Relaxed structures: Pna21 MgGeN2(010) on R-3c Al6Ge5(10-11)

2 cells of MgGeN2(010) on 1 of Al6Ge5(10-11), with [101] along [1-10-1]; the film is strained by +4.0% and −1.4% in the plane and −1.0% along its normal. The learned potential PET-MAD placed the film on the substrate, for up to three pairs of terminations. DFT then relaxed up to 6 Å on each side of the interface, with the rest of the substrate held and the rest of the film rigid, and the same atoms of each slab alone.

The interface (36 Al, 54 Ge, 24 Mg and 48 N atoms), relaxed in r2SCAN+rVV10:
162
Lattice="7.6489 0 0 -0.8778 7.5983 0 0 0 56" pbc="T T F"
Ge 6.705 1.045 7.507
Ge 3.734 4.057 7.824
Al 6.128 3.393 7.882
Al 4.457 6.586 8.023
Ge -0.394 5.582 8.709
Al 1.026 0.563 8.922
Ge 2.398 2.587 9.516
Al 5.067 4.872 9.893
Al 6.184 1.142 10.076
Ge 3.461 6.913 10.321
Al 0.392 3.788 10.466
Al 1.079 6.358 10.854
Al 3.818 1.624 11.366
Ge 5.846 3.264 11.659
Ge 0.318 0.432 11.786
Al 4.148 5.343 12.288
Ge 1.823 4.623 12.686
Al 1.305 2.208 13.287
Ge 5.86 6.576 13.49
Ge 3.542 0.972 13.817
Al 5.129 3.052 14.028
Al -0.061 5.067 14.458
Al 2.443 6.189 14.68
Al 5.78 0.607 15.111
Ge -0.282 2.686 15.322
Ge 4.171 4.681 15.649
Al 1.955 1.45 15.852
Ge 0.559 6.633 16.453
Al 5.868 5.841 17.054
Ge 2.913 3.269 17.257
Ge 5.261 0.324 17.584
Al 7.145 2.139 17.795
Al 1.217 4.813 18.225
Al 2.043 7.429 18.447
Al 4.641 2.504 18.878
Ge 6.526 4.32 19.089
Ge 1.225 1.374 19.416
Al 5.041 6.4 19.619
Ge 2.701 5.608 20.22
Al 2.183 3.193 20.821
Ge 6.738 7.561 21.024
Ge 4.42 1.957 21.351
Al 6.007 4.037 21.562
Al 0.817 6.053 21.992
Al 3.321 7.174 22.214
Al 6.657 1.592 22.645
Ge 0.596 3.671 22.856
Ge 5.049 5.666 23.183
Al 2.833 2.436 23.386
Ge 2.363 0.042 24.029
Al 6.766 6.905 24.493
Ge 3.723 4.278 24.747
Ge 6.162 1.384 25.105
Al 0.455 3.154 25.405
Al 2.148 5.827 25.826
Al 3.791 0.913 26.069
Al 5.525 3.708 26.287
Ge -0.212 5.366 26.604
Al 5.837 7.237 27.005
Ge 2.033 2.465 27.353
Ge 3.597 6.575 27.793
Ge 5.499 2.605 28.421
Ge -0.056 1.378 28.523
Al 3.656 1.06 28.831
Al 2.529 4.603 28.796
Al -0.009 5.139 29.129
N 0.06 0.844 30.386
Mg 5.28 6.943 30.41
Ge 0.716 7.285 30.399
N 2.939 1.072 30.544
Ge 4.995 3.712 30.46
N 3.258 4.313 30.467
Mg 1.708 2.791 30.602
N 6.332 5.106 30.568
N 5.173 2.63 31.974
Mg 2.794 5.566 32.041
Ge 3.991 1.203 32.089
Mg 7.029 1.796 32.095
N 0.905 6.428 32.062
Ge -0.291 5.032 32.169
N 4.147 7.217 32.167
N 0.664 3.415 32.273
N 2.865 1.537 33.568
N 6.209 5.31 33.614
Ge 1.827 3.125 33.723
Mg 4.904 3.676 33.737
Ge 5.213 6.906 33.708
N 7.277 0.729 33.847
N 3.014 4.541 33.844
Mg 0.669 7.517 33.755
N 4.165 6.917 35.229
Mg 3.985 1.11 35.336
N 0.791 3.108 35.251
Mg -0.278 4.909 35.336
Ge 7.151 1.77 35.37
Ge 2.887 5.569 35.37
N 5.458 2.621 35.467
N 1.195 6.42 35.467
N -0.058 0.722 36.879
N 3.327 4.521 36.879
Mg 1.853 3.01 37.01
Ge 5.019 3.669 36.977
Mg 5.239 6.809 37.01
Ge 0.756 7.468 36.977
N 2.915 1.205 37.101
N 6.301 5.004 37.101
N 5.135 2.633 38.506
N 0.872 6.432 38.506
Ge 3.945 1.217 38.634
Mg 7.043 1.792 38.608
Ge -0.318 5.016 38.634
Mg 2.78 5.591 38.608
N 0.71 3.432 38.74
N 4.095 7.231 38.74
N 2.842 1.533 40.136
N 6.228 5.332 40.136
Ge 1.813 3.117 40.242
Ge 5.198 6.916 40.242
Mg 4.912 3.693 40.268
Mg 0.648 7.492 40.268
N 7.266 0.733 40.37
N 3.002 4.532 40.37
N 0.783 3.105 41.775
N 4.169 6.904 41.775
Mg 3.985 1.11 41.865
Ge 7.151 1.77 41.899
Mg -0.278 4.909 41.865
Ge 2.887 5.569 41.899
N 5.458 2.621 41.996
N 1.195 6.42 41.996
N -0.058 0.722 43.408
N 3.327 4.521 43.408
Mg 1.853 3.01 43.539
Ge 5.019 3.669 43.506
Mg 5.239 6.809 43.539
Ge 0.756 7.468 43.506
N 2.915 1.205 43.63
N 6.301 5.004 43.63
N 5.131 2.648 45.041
N 0.867 6.447 45.041
Mg 7.034 1.791 45.087
Mg 2.77 5.59 45.087
Ge 3.948 1.222 45.161
Ge -0.316 5.021 45.161
N 0.711 3.427 45.262
N 4.096 7.226 45.262
N 2.848 1.534 46.673
N 6.234 5.333 46.673
Ge 1.806 3.098 46.773
Mg 4.893 3.721 46.845
Ge 5.191 6.897 46.773
Mg 0.63 7.52 46.845
N 7.27 0.711 46.883
N 3.007 4.511 46.883
Ge 6.972 2.032 48.091
Ge 2.709 5.831 48.091
N 0.729 3.121 48.266
N 4.115 6.92 48.266
Mg 4.047 1.148 48.371
Mg -0.216 4.947 48.371
N 5.397 2.633 48.52
N 1.133 6.432 48.52

The strained slab of Pna21 MgGeN2(010) alone (24 Ge, 24 Mg and 48 N atoms), relaxed in r2SCAN+rVV10:
96
Lattice="7.6489 0 0 -0.8778 7.5983 0 0 0 32" pbc="T T F"
N 7.547 0.719 6.915
N 3.284 4.518 6.915
Mg 1.928 3.031 7.053
Mg 5.314 6.83 7.053
N 2.879 1.212 7.18
N 6.265 5.011 7.18
Ge 1.477 0.115 7.338
Ge 4.863 3.914 7.338
Mg 7.052 1.803 8.585
N 5.167 2.595 8.554
Mg 2.789 5.602 8.585
N 0.903 6.394 8.554
Ge 3.962 1.183 8.663
Ge -0.301 4.982 8.663
N 0.738 3.413 8.76
N 4.124 7.212 8.759
N 2.87 1.51 10.182
N 6.255 5.309 10.182
Ge 1.842 3.101 10.267
Mg 4.929 3.675 10.341
Ge 5.227 6.901 10.267
Mg 0.665 7.474 10.341
N 7.29 0.732 10.394
N 3.026 4.532 10.394
N 0.806 3.097 11.802
N 4.192 6.896 11.802
Mg 4.009 1.09 11.899
Ge 7.175 1.75 11.932
Mg -0.254 4.889 11.899
Ge 2.912 5.549 11.932
N 5.483 2.601 12.03
N 1.219 6.4 12.03
N -0.034 0.702 13.441
N 3.351 4.501 13.441
Ge 5.044 3.649 13.54
Ge 0.78 7.449 13.54
Mg 1.877 2.99 13.572
Mg 5.263 6.79 13.572
N 2.94 1.185 13.664
N 6.325 4.984 13.664
N 5.159 2.613 15.068
N 0.896 6.412 15.068
Ge 3.97 1.197 15.197
Mg 7.067 1.772 15.17
Ge -0.294 4.997 15.197
Mg 2.804 5.572 15.17
N 0.734 3.412 15.303
N 4.119 7.211 15.303
N 2.866 1.513 16.698
N 6.252 5.312 16.698
Ge 1.837 3.097 16.804
Mg 4.936 3.674 16.83
Ge 5.223 6.896 16.804
Mg 0.673 7.473 16.83
N 7.29 0.713 16.932
N 3.027 4.512 16.932
N 0.808 3.085 18.338
N 4.193 6.884 18.338
Mg 4.009 1.09 18.428
Mg -0.254 4.889 18.428
Ge 7.175 1.75 18.461
Ge 2.912 5.549 18.461
N 5.483 2.601 18.559
N 1.219 6.4 18.559
N -0.034 0.702 19.97
N 3.351 4.501 19.97
Mg 1.877 2.99 20.101
Ge 5.044 3.649 20.069
Mg 5.263 6.79 20.101
Ge 0.78 7.449 20.069
N 2.94 1.185 20.193
N 6.325 4.984 20.193
Mg 7.058 1.772 21.65
N 5.155 2.628 21.604
Mg 2.795 5.571 21.65
N 0.892 6.427 21.604
Ge 3.972 1.202 21.724
Ge -0.291 5.002 21.724
N 0.735 3.407 21.824
N 4.121 7.206 21.824
N 2.873 1.514 23.235
N 6.258 5.313 23.235
Ge 1.83 3.078 23.336
Ge 5.215 6.877 23.336
N 7.295 0.692 23.446
Mg 4.917 3.701 23.408
N 3.031 4.491 23.446
Mg 0.654 7.501 23.408
Ge 6.996 2.012 24.653
Ge 2.733 5.811 24.653
N 0.754 3.102 24.828
N 4.139 6.901 24.828
Mg 4.071 1.128 24.934
Mg -0.192 4.927 24.934
N 5.421 2.613 25.082
N 1.157 6.412 25.082

The interface (36 Al, 54 Ge, 24 Mg and 48 N atoms), relaxed in r2SCAN+rVV10:
162
Lattice="7.6489 0 0 -0.8778 7.5983 0 0 0 56" pbc="T T F"
Ge 6.705 1.045 7.512
Ge 3.734 4.057 7.829
Al 6.128 3.393 7.887
Al 4.457 6.586 8.028
Ge -0.394 5.582 8.714
Al 1.026 0.563 8.927
Ge 2.398 2.587 9.521
Al 5.067 4.872 9.898
Al 6.184 1.142 10.081
Ge 3.461 6.913 10.326
Al 0.392 3.788 10.471
Al 1.079 6.358 10.859
Al 3.818 1.624 11.371
Ge 5.846 3.264 11.664
Ge 0.318 0.432 11.79
Al 4.148 5.343 12.293
Ge 1.823 4.623 12.691
Al 1.305 2.208 13.292
Ge 5.86 6.576 13.495
Ge 3.542 0.972 13.822
Al 5.129 3.052 14.033
Al -0.061 5.067 14.463
Al 2.443 6.189 14.685
Al 5.78 0.607 15.116
Ge -0.282 2.686 15.327
Ge 4.171 4.681 15.653
Al 1.955 1.45 15.857
Ge 0.559 6.633 16.458
Al 5.868 5.841 17.059
Ge 2.913 3.269 17.262
Ge 5.261 0.324 17.589
Al 7.145 2.139 17.8
Al 1.217 4.813 18.23
Al 2.043 7.429 18.452
Al 4.641 2.504 18.883
Ge 6.526 4.32 19.094
Ge 1.225 1.374 19.421
Al 5.041 6.4 19.624
Ge 2.701 5.608 20.225
Al 2.183 3.193 20.826
Ge 6.738 7.561 21.029
Ge 4.42 1.957 21.356
Al 6.007 4.037 21.567
Al 0.817 6.053 21.997
Al 3.321 7.174 22.219
Al 6.657 1.592 22.65
Ge 0.596 3.671 22.861
Ge 5.049 5.666 23.188
Al 2.833 2.436 23.391
Ge 2.35 0.047 24.023
Al 6.752 6.92 24.513
Ge 3.726 4.266 24.754
Ge 6.159 1.41 25.134
Al 0.467 3.192 25.411
Al 2.155 5.844 25.789
Al 3.77 0.946 26.062
Al 5.543 3.762 26.301
Ge -0.195 5.41 26.595
Al 5.87 7.294 27.052
Ge 1.984 2.525 27.398
Ge 3.623 6.548 27.734
Ge 5.371 2.595 28.396
Ge -0.127 1.458 28.624
Al 3.601 0.998 28.775
Al 2.526 4.687 28.856
Al -0.005 5.236 29.122
N 2.863 1.062 30.418
N 6.304 5.132 30.406
Mg 5.235 6.843 30.395
Ge 0.74 7.277 30.422
N -0.08 0.783 30.525
Ge 5.093 3.735 30.453
Mg 1.822 2.787 30.568
N 3.285 4.385 30.593
N 5.425 2.625 31.965
Mg 3.977 1.077 32.103
Ge 7.095 1.798 32.072
Ge 2.848 5.535 32.074
N 1.18 6.359 32.051
N 0.742 3.105 32.245
Mg -0.297 4.906 32.152
N 4.154 6.869 32.161
N 7.244 0.711 33.561
N 3.004 4.509 33.605
Mg 4.892 3.675 33.7
Ge 5.185 6.878 33.707
Mg 0.638 7.485 33.697
N 2.836 1.508 33.839
Ge 1.812 3.093 33.75
N 6.205 5.299 33.854
N 0.704 3.403 35.243
N 4.091 7.204 35.215
Ge 3.939 1.192 35.332
Ge -0.324 4.991 35.332
Mg 7.033 1.77 35.365
Mg 2.77 5.569 35.365
N 5.118 2.618 35.456
N 0.855 6.417 35.456
N 2.896 1.188 36.861
N 6.282 4.987 36.861
Mg 1.842 2.987 36.963
Ge 5.012 3.643 36.989
Mg 5.228 6.786 36.963
Ge 0.749 7.442 36.989
N -0.066 0.683 37.096
N 3.32 4.482 37.096
N 5.452 2.583 38.491
N 1.189 6.382 38.491
Mg 3.975 1.088 38.623
Ge 7.144 1.742 38.597
Mg -0.288 4.887 38.623
Ge 2.88 5.541 38.597
N 0.764 3.086 38.725
N 4.15 6.886 38.725
N 7.25 0.718 40.13
N 2.987 4.518 40.13
Mg 4.901 3.67 40.22
Mg 0.638 7.469 40.22
Ge 1.808 3.091 40.254
Ge 5.193 6.89 40.254
N 2.847 1.508 40.351
N 6.233 5.307 40.351
N 0.716 3.408 41.763
N 4.101 7.207 41.763
Ge 3.939 1.192 41.861
Mg 7.033 1.77 41.894
Ge -0.324 4.991 41.861
Mg 2.77 5.569 41.894
N 5.118 2.618 41.985
N 0.855 6.417 41.985
N 2.896 1.188 43.39
N 6.282 4.987 43.39
Mg 1.842 2.987 43.492
Ge 5.012 3.643 43.518
Mg 5.228 6.786 43.492
Ge 0.749 7.442 43.518
N -0.066 0.683 43.625
N 3.32 4.482 43.625
N 5.45 2.587 45.022
N 1.187 6.387 45.022
Mg 3.985 1.072 45.112
Ge 7.15 1.743 45.124
Mg -0.279 4.871 45.112
Ge 2.887 5.542 45.124
N 0.787 3.08 45.25
N 4.172 6.879 45.25
N 7.266 0.717 46.668
N 3.002 4.516 46.668
Ge 1.828 3.088 46.788
Mg 4.904 3.685 46.798
Ge 5.213 6.887 46.788
Mg 0.641 7.484 46.798
N 2.823 1.484 46.889
N 6.209 5.283 46.889
Ge 4.199 1.223 48.095
Ge -0.064 5.022 48.095
N 0.688 3.373 48.235
N 4.074 7.172 48.235
Mg 6.994 1.887 48.367
Mg 2.73 5.686 48.367
N 5.139 2.618 48.518
N 0.875 6.417 48.518

The strained slab of Pna21 MgGeN2(010) alone (24 Ge, 24 Mg and 48 N atoms), relaxed in r2SCAN+rVV10:
96
Lattice="7.6489 0 0 -0.8778 7.5983 0 0 0 32" pbc="T T F"
N 2.92 1.197 6.899
N 6.306 4.996 6.899
Mg 1.974 2.953 7.053
Mg 5.36 6.752 7.053
N 7.57 0.65 7.202
N 3.306 4.449 7.202
Ge 1.65 0.091 7.317
Ge 5.036 3.891 7.317
N 5.451 2.557 8.537
N 1.187 6.357 8.536
Mg 4.008 1.084 8.616
Ge 7.156 1.754 8.64
Mg -0.256 4.883 8.616
Ge 2.892 5.553 8.64
N 0.788 3.092 8.759
N 4.174 6.891 8.759
N 7.269 0.724 10.186
N 3.006 4.523 10.186
Ge 1.828 3.087 10.298
Mg 4.908 3.67 10.3
Ge 5.213 6.886 10.298
Mg 0.645 7.469 10.3
N 2.861 1.495 10.4
N 6.246 5.294 10.4
N 0.722 3.394 11.803
N 4.108 7.193 11.803
Ge 3.957 1.183 11.908
Mg 7.051 1.761 11.94
Ge -0.307 4.982 11.908
Mg 2.788 5.56 11.94
N 5.136 2.609 12.032
N 0.872 6.408 12.032
N 2.914 1.179 13.436
N 6.299 4.978 13.436
Mg 1.86 2.978 13.538
Mg 5.245 6.777 13.538
Ge 5.03 3.634 13.565
Ge 0.766 7.433 13.565
N -0.048 0.673 13.671
N 3.337 4.473 13.671
N 5.47 2.574 15.066
N 1.207 6.373 15.066
Mg 3.993 1.078 15.198
Ge 7.161 1.733 15.173
Mg -0.271 4.878 15.198
Ge 2.898 5.532 15.173
N 0.782 3.077 15.3
N 4.168 6.876 15.3
N 7.267 0.709 16.706
N 3.004 4.508 16.706
Ge 1.825 3.082 16.83
Mg 4.919 3.661 16.796
Ge 5.211 6.881 16.83
Mg 0.655 7.46 16.796
N 2.865 1.498 16.927
N 6.25 5.298 16.927
N 0.733 3.399 18.339
N 4.119 7.198 18.339
Ge 3.957 1.183 18.437
Ge -0.307 4.982 18.437
Mg 7.051 1.761 18.469
Mg 2.788 5.56 18.469
N 5.136 2.609 18.561
N 0.872 6.408 18.561
N 2.914 1.179 19.965
N 6.299 4.978 19.965
Mg 1.86 2.978 20.067
Ge 5.03 3.634 20.094
Mg 5.245 6.777 20.067
Ge 0.766 7.433 20.094
N -0.048 0.673 20.2
N 3.337 4.473 20.2
N 5.468 2.578 21.598
N 1.204 6.377 21.598
Mg 4.002 1.063 21.688
Ge 7.168 1.734 21.699
Mg -0.261 4.862 21.688
Ge 2.904 5.533 21.699
N 0.804 3.071 21.825
N 4.19 6.87 21.825
N 7.283 0.708 23.243
N 3.02 4.507 23.243
Ge 1.845 3.079 23.364
Mg 4.921 3.676 23.374
Ge 5.231 6.878 23.364
Mg 0.658 7.475 23.374
N 2.841 1.474 23.465
N 6.226 5.274 23.465
Ge 4.217 1.214 24.67
Ge -0.047 5.013 24.67
N 0.706 3.364 24.811
N 4.091 7.163 24.811
Mg 7.011 1.877 24.942
Mg 2.748 5.677 24.942
N 5.156 2.608 25.094
N 0.893 6.408 25.094
